Relaxed structures: P63mc BeO(10-10) on C2/c BiVO4(11-1)

6 cells of BeO(10-10) on 2 of BiVO4(11-1), with [1-210] along [101]; the film is strained by −3.5% and −4.8% in the plane and +1.9% along its normal. The learned potential PET-MAD placed the film on the substrate, for up to three pairs of terminations. DFT then relaxed up to 6 Å on each side of the interface, with the rest of the substrate held and the rest of the film rigid, and the same atoms of each slab alone.

The interface (84 Be, 16 Bi, 148 O and 16 V atoms), relaxed in r2SCAN+rVV10:
264
Lattice="5.1177 0 0 -0.0016 12.6431 0 0 0 48" pbc="T T F"
O 0.85 4.453 6.706
O 3.408 10.774 6.706
Bi 5.084 0.012 6.927
Bi 2.524 6.333 6.927
O 4.489 2.168 7.109
O 1.929 8.49 7.109
O 1.833 1.114 7.564
O 4.391 7.436 7.564
V 5.01 3.641 7.775
V 2.45 9.962 7.775
O 3.582 4.681 8.062
O 1.023 11.002 8.062
O 1.437 6.241 8.777
O 3.995 12.562 8.777
V 2.586 0.969 9.064
V 0.026 7.29 9.064
O 0.704 3.413 9.319
O 3.262 9.735 9.319
O 3.255 2.368 9.833
O 0.695 8.69 9.833
O 1.401 0.374 10.095
O 3.959 6.695 10.095
Bi 2.519 4.568 10.166
Bi 5.077 10.89 10.166
Bi 5.099 2.014 11.398
Bi 2.539 8.335 11.398
O 1.248 6.221 11.536
O 3.806 12.543 11.536
O 4.398 4.277 11.749
O 1.838 10.598 11.749
O 1.839 3.327 12.169
O 4.397 9.649 12.169
V 0.003 5.631 12.547
V 2.561 11.953 12.547
O 1.292 0.441 12.827
O 3.85 6.762 12.827
O 3.833 1.874 13.428
O 1.273 8.196 13.428
V 2.562 3.005 13.708
V 0.002 9.327 13.708
O 0.726 5.309 14.086
O 3.284 11.631 14.086
O 3.285 4.359 14.506
O 0.725 10.681 14.506
O 1.291 2.45 14.732
O 3.849 8.772 14.732
Bi 0.003 0.347 14.883
Bi 2.561 6.668 14.883
Bi 0.002 4.034 16.047
Bi 2.56 10.355 16.047
O 3.832 1.93 16.197
O 1.272 8.252 16.197
O 1.838 0.021 16.424
O 4.396 6.343 16.424
O 1.837 5.393 16.844
O 4.395 11.714 16.844
V 2.561 1.375 17.222
V 0.001 7.697 17.222
O 1.29 2.506 17.501
O 3.848 8.828 17.501
O 3.831 3.94 18.103
O 1.271 10.261 18.103
V 2.56 5.071 18.382
V 0 11.393 18.382
O 3.284 1.054 18.76
O 0.724 7.375 18.76
O 0.704 0.109 19.168
O 3.244 6.452 19.151
O 1.326 4.486 19.421
O 3.829 10.822 19.363
Bi 2.565 8.723 19.493
Bi 0.041 2.443 19.556
Bi 2.611 12.52 20.703
Bi 5.097 6.109 20.782
O 1.084 10.407 20.818
O 3.874 3.975 20.872
O 4.396 8.329 20.99
O 1.862 2.066 21.093
O 4.502 1.084 21.643
O 1.707 7.275 21.672
V 5.006 9.744 21.788
V 2.608 3.418 21.891
O 3.547 10.724 22.018
O 1.288 4.511 22.226
O 3.902 6.027 22.862
O 1.581 12.456 22.852
V 0.154 0.797 23.187
V 2.502 7.006 23.189
O 0.585 9.648 23.331
O 3.287 3.026 23.361
O 3.075 8.491 23.628
Bi 2.479 10.677 23.878
O 4.271 12.42 23.913
Bi 0.042 4.316 24.128
O 0.615 2.084 24.411
O 1.54 6.281 24.493
Be 1.066 2.311 26.083
Be 1.242 6.693 26.095
O 1.131 3.901 26.191
O 3.732 3.903 26.199
O 1.125 12.278 26.233
O 1.164 8.214 26.265
O 3.714 8.156 26.304
O 3.672 12.289 26.329
Be 3.679 2.405 26.445
Be 3.73 6.694 26.519
Be 1.124 10.844 26.618
Be 3.703 10.859 26.658
Be 2.421 4.444 26.927
Be 2.391 0.207 26.969
Be 4.967 0.2 26.965
O 2.366 1.806 26.957
O 4.963 1.798 27.034
Be 5.005 4.431 27.031
O 2.441 6.036 27.037
O 5.041 6.032 26.969
Be 2.423 8.62 27.028
Be 5.009 8.617 27.008
O 2.415 10.232 27.162
O 4.976 10.225 27.17
Be 2.394 2.322 28.597
Be 4.983 2.316 28.616
O 2.423 3.915 28.559
O 4.985 3.92 28.588
Be 2.42 6.529 28.627
Be 5.014 6.532 28.62
O 2.426 8.122 28.638
O 4.99 8.117 28.632
O 2.405 12.359 28.626
O 4.978 12.351 28.628
Be 2.416 10.765 28.725
Be 4.979 10.76 28.728
Be 1.135 0.218 29.433
Be 3.694 0.22 29.423
O 1.135 1.821 29.442
O 3.688 1.824 29.425
Be 1.153 4.412 29.412
Be 3.697 4.415 29.408
O 1.153 6.01 29.449
O 3.715 6.016 29.432
Be 1.147 8.616 29.434
Be 3.707 8.613 29.431
O 1.141 10.233 29.487
O 3.698 10.235 29.485
Be 1.143 2.318 31.009
Be 3.702 2.318 31.009
O 1.143 3.916 30.987
O 3.701 3.916 30.987
Be 1.142 6.532 31.009
Be 3.701 6.532 31.009
O 1.142 8.131 30.987
O 3.701 8.131 30.987
Be 1.142 10.747 31.009
Be 3.701 10.747 31.009
O 1.142 12.345 30.987
O 3.7 12.345 30.987
Be 2.423 0.211 31.809
Be 4.982 0.211 31.809
O 2.422 1.81 31.832
O 4.981 1.81 31.832
Be 2.422 4.426 31.809
Be 4.981 4.426 31.809
O 2.422 6.025 31.832
O 4.981 6.025 31.832
Be 2.422 8.64 31.809
Be 4.981 8.64 31.809
O 2.421 10.239 31.832
O 4.98 10.239 31.832
Be 2.422 2.318 33.382
Be 4.981 2.318 33.382
O 2.422 3.916 33.361
O 4.981 3.916 33.361
Be 2.422 6.532 33.382
Be 4.981 6.532 33.382
O 2.421 8.131 33.361
O 4.98 8.131 33.361
Be 2.421 10.747 33.382
Be 4.98 10.747 33.382
O 2.421 12.345 33.361
O 4.98 12.345 33.361
Be 1.143 0.211 34.183
Be 3.702 0.211 34.183
O 1.143 1.81 34.205
O 3.702 1.81 34.205
Be 1.143 4.426 34.183
Be 3.702 4.426 34.183
O 1.142 6.025 34.205
O 3.701 6.025 34.205
Be 1.142 8.64 34.183
Be 3.701 8.64 34.183
O 1.142 10.239 34.205
O 3.701 10.239 34.205
O 1.143 3.916 35.734
O 3.701 3.916 35.734
O 1.142 8.131 35.734
O 3.701 8.131 35.734
O 1.142 12.345 35.734
O 3.7 12.345 35.734
Be 1.143 2.318 35.756
Be 3.702 2.318 35.756
Be 1.142 6.532 35.756
Be 3.701 6.532 35.756
Be 1.142 10.747 35.756
Be 3.701 10.747 35.756
Be 2.423 0.211 36.556
Be 4.982 0.211 36.556
O 2.422 1.81 36.579
O 4.981 1.81 36.579
Be 2.422 4.426 36.556
Be 4.981 4.426 36.556
O 2.422 6.025 36.579
O 4.981 6.025 36.579
Be 2.422 8.64 36.556
Be 4.981 8.64 36.556
O 2.421 10.239 36.579
O 4.98 10.239 36.579
Be 2.422 2.31 38.138
Be 4.981 2.31 38.138
O 2.422 3.915 38.103
O 4.981 3.915 38.103
Be 2.422 6.525 38.138
Be 4.981 6.525 38.138
O 2.421 8.13 38.103
O 4.98 8.13 38.103
Be 2.421 10.739 38.138
Be 4.98 10.739 38.138
O 2.421 12.344 38.103
O 4.979 12.344 38.103
Be 1.143 0.224 38.882
Be 3.702 0.224 38.882
O 1.143 1.81 38.948
O 3.702 1.81 38.948
Be 1.142 4.438 38.882
Be 3.701 4.438 38.882
O 1.142 6.024 38.948
O 3.701 6.024 38.948
Be 1.142 8.653 38.882
Be 3.701 8.653 38.882
O 1.142 10.239 38.948
O 3.701 10.239 38.948
O 1.142 3.915 40.483
O 3.701 3.915 40.483
O 1.141 8.129 40.483
O 3.7 8.129 40.483
O 1.141 12.344 40.483
O 3.7 12.344 40.483
Be 1.14 2.313 40.597
Be 3.699 2.313 40.597
Be 1.14 6.528 40.597
Be 3.699 6.528 40.597
Be 1.139 10.742 40.597
Be 3.698 10.742 40.597
Be 2.421 0.35 41.042
Be 4.98 0.35 41.042
Be 2.421 4.565 41.042
Be 4.98 4.565 41.042
Be 2.42 8.779 41.042
Be 4.979 8.779 41.042
O 2.419 1.806 41.318
O 4.978 1.806 41.318
O 2.419 6.02 41.318
O 4.978 6.02 41.318
O 2.418 10.234 41.318
O 4.977 10.234 41.318

The strained slab of P63mc BeO(10-10) alone (84 Be and 84 O atoms), relaxed in r2SCAN+rVV10:
168
Lattice="5.1177 0 0 -0.0016 12.6431 0 0 0 28.8" pbc="T T F"
O 1.141 3.912 6.852
O 3.7 3.912 6.852
O 1.141 8.127 6.852
O 3.7 8.127 6.852
O 1.14 12.341 6.852
O 3.699 12.341 6.852
Be 1.142 2.458 7.113
Be 3.7 2.458 7.113
Be 1.141 6.672 7.113
Be 3.7 6.672 7.113
Be 1.141 10.886 7.113
Be 3.699 10.886 7.113
Be 2.421 0.208 7.566
Be 4.98 0.208 7.566
Be 2.421 4.422 7.566
Be 4.98 4.422 7.566
Be 2.42 8.637 7.566
Be 4.979 8.637 7.566
O 2.421 1.813 7.681
O 4.98 1.813 7.681
O 2.421 6.027 7.681
O 4.979 6.027 7.681
O 2.42 10.241 7.681
O 4.979 10.241 7.681
O 2.421 3.919 9.226
O 4.98 3.919 9.226
O 2.421 8.133 9.226
O 4.98 8.133 9.226
O 2.42 12.347 9.226
O 4.979 12.347 9.226
Be 2.422 2.329 9.287
Be 4.98 2.329 9.287
Be 2.421 6.543 9.287
Be 4.98 6.543 9.287
Be 2.421 10.758 9.287
Be 4.979 10.758 9.287
Be 1.143 0.201 10.037
Be 3.701 0.201 10.037
Be 1.142 4.415 10.037
Be 3.701 4.415 10.037
Be 1.141 8.63 10.037
Be 3.7 8.63 10.037
O 1.142 1.81 10.074
O 3.701 1.81 10.074
O 1.142 6.024 10.074
O 3.7 6.024 10.074
O 1.141 10.239 10.074
O 3.7 10.239 10.074
Be 1.143 2.319 11.626
Be 3.701 2.319 11.626
O 1.142 3.918 11.604
O 3.701 3.918 11.604
Be 1.142 6.533 11.626
Be 3.701 6.533 11.626
O 1.142 8.132 11.604
O 3.701 8.132 11.604
Be 1.141 10.748 11.626
Be 3.7 10.748 11.626
O 1.141 12.346 11.604
O 3.7 12.346 11.604
Be 2.422 0.212 12.426
Be 4.981 0.212 12.426
O 2.422 1.811 12.449
O 4.981 1.811 12.449
Be 2.422 4.427 12.426
Be 4.981 4.427 12.426
O 2.421 6.026 12.449
O 4.98 6.026 12.449
Be 2.421 8.641 12.426
Be 4.98 8.641 12.426
O 2.421 10.24 12.449
O 4.98 10.24 12.449
Be 2.422 2.319 13.999
Be 4.981 2.319 13.999
O 2.422 3.918 13.978
O 4.981 3.918 13.978
Be 2.421 6.533 13.999
Be 4.98 6.533 13.999
O 2.421 8.132 13.978
O 4.98 8.132 13.978
Be 2.421 10.748 13.999
Be 4.98 10.748 13.999
O 2.421 12.346 13.978
O 4.979 12.346 13.978
Be 1.143 0.212 14.8
Be 3.702 0.212 14.8
O 1.143 1.811 14.822
O 3.701 1.811 14.822
Be 1.142 4.427 14.8
Be 3.701 4.427 14.8
O 1.142 6.026 14.822
O 3.701 6.026 14.822
Be 1.142 8.641 14.8
Be 3.701 8.641 14.8
O 1.141 10.24 14.822
O 3.7 10.24 14.822
Be 1.143 2.319 16.373
Be 3.701 2.319 16.373
O 1.142 3.918 16.351
O 3.701 3.918 16.351
Be 1.142 6.533 16.373
Be 3.701 6.533 16.373
O 1.142 8.132 16.351
O 3.701 8.132 16.351
Be 1.141 10.748 16.373
Be 3.7 10.748 16.373
O 1.141 12.346 16.351
O 3.7 12.346 16.351
Be 2.422 0.212 17.173
Be 4.981 0.212 17.173
O 2.422 1.811 17.196
O 4.981 1.811 17.196
Be 2.422 4.427 17.173
Be 4.981 4.427 17.173
O 2.421 6.026 17.196
O 4.98 6.026 17.196
Be 2.421 8.641 17.173
Be 4.98 8.641 17.173
O 2.421 10.24 17.196
O 4.98 10.24 17.196
O 2.421 3.916 18.72
O 4.98 3.916 18.72
O 2.421 8.131 18.72
O 4.98 8.131 18.72
O 2.42 12.345 18.72
O 4.979 12.345 18.72
Be 2.422 2.311 18.755
Be 4.981 2.311 18.755
Be 2.421 6.526 18.755
Be 4.98 6.526 18.755
Be 2.421 10.74 18.755
Be 4.98 10.74 18.755
Be 1.143 0.225 19.499
Be 3.701 0.225 19.499
Be 1.142 4.439 19.499
Be 3.701 4.439 19.499
Be 1.141 8.654 19.499
Be 3.7 8.654 19.499
O 1.143 1.811 19.565
O 3.701 1.811 19.565
O 1.142 6.025 19.565
O 3.701 6.025 19.565
O 1.141 10.24 19.565
O 3.7 10.24 19.565
O 1.141 3.916 21.1
O 3.7 3.916 21.1
O 1.141 8.13 21.1
O 3.7 8.13 21.1
O 1.14 12.345 21.1
O 3.699 12.345 21.1
Be 1.14 2.314 21.214
Be 3.699 2.314 21.214
Be 1.139 6.529 21.214
Be 3.698 6.529 21.214
Be 1.139 10.743 21.214
Be 3.698 10.743 21.214
Be 2.421 0.351 21.659
Be 4.98 0.351 21.659
Be 2.421 4.566 21.659
Be 4.979 4.566 21.659
Be 2.42 8.78 21.659
Be 4.979 8.78 21.659
O 2.419 1.807 21.935
O 4.978 1.807 21.935
O 2.418 6.021 21.935
O 4.977 6.021 21.935
O 2.418 10.236 21.935
O 4.977 10.236 21.935
